Relaxed structures: Fm-3m LiI(100) on Pnma SrCaGe(100)

5 cells of LiI(100) on 2 of SrCaGe(100), with [031] along [001]; the film is strained by +4.3% and −3.4% in the plane and +0.1% along its normal. The learned potential PET-MAD placed the film on the substrate, for up to three pairs of terminations. DFT then relaxed up to 6 Å on each side of the interface, with the rest of the substrate held and the rest of the film rigid, and the same atoms of each slab alone.

The interface (24 Ca, 24 Ge, 35 I, 35 Li and 24 Sr atoms), relaxed in r2SCAN+rVV10:
142
Lattice="0 9.1155 0 -9.8453 0 0 0 0 57.6" pbc="T T F"
Sr -8.614 7.435 6.705
Sr -3.692 7.435 6.705
Ca -8.618 3.66 7.347
Ca -3.696 3.66 7.347
Ge -6.154 5.596 7.93
Ge -1.232 5.596 7.93
Ge -8.615 0.964 8.545
Ge -3.692 0.964 8.545
Ca -6.151 8.568 9.11
Ca -1.228 8.568 9.11
Sr -6.152 2.925 10.065
Sr -1.229 2.925 10.065
Sr -8.614 6.218 10.448
Sr -3.691 6.218 10.448
Ca -8.615 0.674 11.528
Ca -3.692 0.674 11.528
Ge -6.153 8.149 12.153
Ge -1.231 8.149 12.153
Ge -8.615 3.591 12.426
Ge -3.692 3.591 12.426
Ca -6.153 5.234 13.117
Ca -1.231 5.234 13.117
Sr -6.153 1.632 14.137
Sr -1.231 1.632 14.137
Sr -8.615 7.484 14.486
Sr -3.692 7.484 14.486
Ca -8.615 3.881 15.507
Ca -3.692 3.881 15.507
Ge -6.153 5.525 16.198
Ge -1.231 5.525 16.198
Ge -8.615 0.967 16.47
Ge -3.692 0.967 16.47
Ca -6.153 8.439 17.161
Ca -1.231 8.439 17.161
Sr -6.153 2.926 18.182
Sr -1.231 2.926 18.182
Sr -8.615 6.189 18.53
Sr -3.692 6.189 18.53
Ca -8.615 0.677 19.551
Ca -3.692 0.677 19.551
Ge -6.153 8.149 20.242
Ge -1.231 8.149 20.242
Ge -8.615 3.591 20.515
Ge -3.692 3.591 20.515
Ca -6.153 5.234 21.206
Ca -1.231 5.234 21.206
Sr -6.153 1.632 22.227
Sr -1.231 1.632 22.227
Sr -8.615 7.484 22.575
Sr -3.692 7.484 22.575
Ca -8.615 3.881 23.596
Ca -3.692 3.881 23.596
Ge -6.153 5.525 24.287
Ge -1.231 5.525 24.287
Ge -8.615 0.967 24.559
Ge -3.692 0.967 24.559
Ca -6.159 8.413 25.211
Ca -1.221 8.423 25.215
Sr -6.162 2.903 26.291
Sr -1.223 2.902 26.291
Sr -8.636 6.164 26.725
Sr -3.701 6.16 26.677
Ca -3.695 0.534 27.603
Ca -8.599 0.542 27.663
Ge -6.131 8.106 28.184
Ge -1.221 8.178 28.184
Ge -8.637 3.527 28.819
Ge -3.691 3.526 28.848
Ca -6.16 5.412 29.435
Ca -1.343 5.58 29.51
Sr -1.294 1.644 30.057
Sr -6.073 1.459 30.154
Li -8.599 3.95 31.325
Li -3.699 3.843 31.491
I -3.789 0.875 32.719
I -6.181 4.283 32.723
I -2.142 6.104 32.704
I -7.624 8.232 32.725
Li -4.76 7.396 32.996
I -0.127 2.424 33.132
Li -0.6 8.487 33.172
Li -7.366 1.736 33.525
Li -3.862 0.754 35.843
Li -1.844 6.055 35.922
I -4.898 7.089 35.853
Li -7.751 7.925 35.86
I -0.983 8.841 35.942
Li -0.261 2.651 36.033
I -3.004 3.463 36.013
Li -5.948 4.388 36.026
I -8.828 5.263 35.957
I -6.785 1.603 36.087
I -3.922 0.699 38.947
Li -6.876 1.61 38.947
I -9.829 2.522 38.947
Li -2.937 3.434 38.947
I -5.891 4.345 38.947
Li -8.845 5.257 38.947
I -1.953 6.168 38.947
Li -4.907 7.08 38.947
I -7.86 7.991 38.947
Li -0.968 8.903 38.947
Li -3.922 0.699 41.935
I -6.876 1.61 41.935
Li -9.829 2.522 41.935
I -2.937 3.434 41.935
Li -5.891 4.345 41.935
I -8.845 5.257 41.935
Li -1.953 6.168 41.935
I -4.907 7.08 41.935
Li -7.86 7.991 41.935
I -0.968 8.903 41.935
I -3.922 0.699 44.922
Li -6.876 1.61 44.922
I -9.829 2.522 44.922
Li -2.937 3.434 44.922
I -5.891 4.345 44.922
Li -8.845 5.257 44.922
I -1.953 6.168 44.922
Li -4.907 7.08 44.922
I -7.86 7.991 44.922
Li -0.968 8.903 44.922
I -6.872 1.612 47.839
I -2.934 3.435 47.839
I -8.841 5.258 47.839
I -4.903 7.082 47.839
I -0.965 8.905 47.839
Li -3.899 0.702 47.969
Li -9.806 2.525 47.969
Li -5.868 4.348 47.969
Li -1.93 6.172 47.969
Li -7.837 7.995 47.969
Li -6.868 1.61 50.63
Li -2.93 3.434 50.63
Li -8.837 5.257 50.63
Li -4.899 7.08 50.63
Li -0.961 8.903 50.63
I -3.914 0.696 50.898
I -9.821 2.519 50.898
I -5.883 4.342 50.898
I -1.945 6.165 50.898
I -7.852 7.988 50.898

The strained slab of Fm-3m LiI(100) alone (35 I and 35 Li atoms), relaxed in r2SCAN+rVV10:
70
Lattice="0 9.1155 0 -9.8453 0 0 0 0 32" pbc="T T F"
I -3.951 0.685 7.036
I -0.012 2.5 7.033
I -5.918 4.343 7.026
I -1.954 6.156 7.041
I -7.866 7.977 7.035
Li -6.676 1.561 7.316
Li -2.808 3.375 7.319
Li -8.781 5.223 7.312
Li -4.83 7.021 7.321
Li -0.78 8.841 7.33
Li -9.799 2.5 9.943
Li -3.898 0.677 9.964
Li -5.869 4.315 9.956
Li -1.923 6.153 9.959
Li -7.822 7.964 9.961
I -6.903 1.607 10.101
I -2.968 3.43 10.102
I -8.87 5.253 10.103
I -4.93 7.077 10.105
I -0.997 8.898 10.109
I -3.943 0.69 13.023
Li -6.896 1.601 13.023
I -0.005 2.513 13.023
Li -2.958 3.424 13.023
I -5.912 4.336 13.023
Li -8.865 5.247 13.023
I -1.974 6.159 13.023
Li -4.927 7.07 13.023
I -7.881 7.982 13.023
Li -0.989 8.893 13.023
Li -3.943 0.69 16.011
I -6.896 1.601 16.011
Li -0.005 2.513 16.011
I -2.958 3.424 16.011
Li -5.912 4.336 16.011
I -8.865 5.247 16.011
Li -1.974 6.159 16.011
I -4.927 7.07 16.011
Li -7.881 7.982 16.011
I -0.989 8.893 16.011
I -3.943 0.69 18.999
Li -6.896 1.601 18.999
I -0.005 2.513 18.999
Li -2.958 3.424 18.999
I -5.912 4.336 18.999
Li -8.865 5.247 18.999
I -1.974 6.159 18.999
Li -4.927 7.07 18.999
I -7.881 7.982 18.999
Li -0.989 8.893 18.999
I -6.893 1.603 21.915
I -2.955 3.426 21.915
I -8.862 5.249 21.915
I -4.924 7.072 21.915
I -0.986 8.895 21.915
Li -3.92 0.693 22.046
Li -9.827 2.516 22.046
Li -5.889 4.339 22.046
Li -1.951 6.162 22.046
Li -7.858 7.985 22.046
Li -6.889 1.601 24.706
Li -2.951 3.424 24.706
Li -8.858 5.247 24.706
Li -4.92 7.071 24.706
Li -0.982 8.894 24.706
I -3.935 0.686 24.974
I -9.842 2.509 24.974
I -5.904 4.332 24.974
I -1.966 6.156 24.974
I -7.873 7.979 24.974
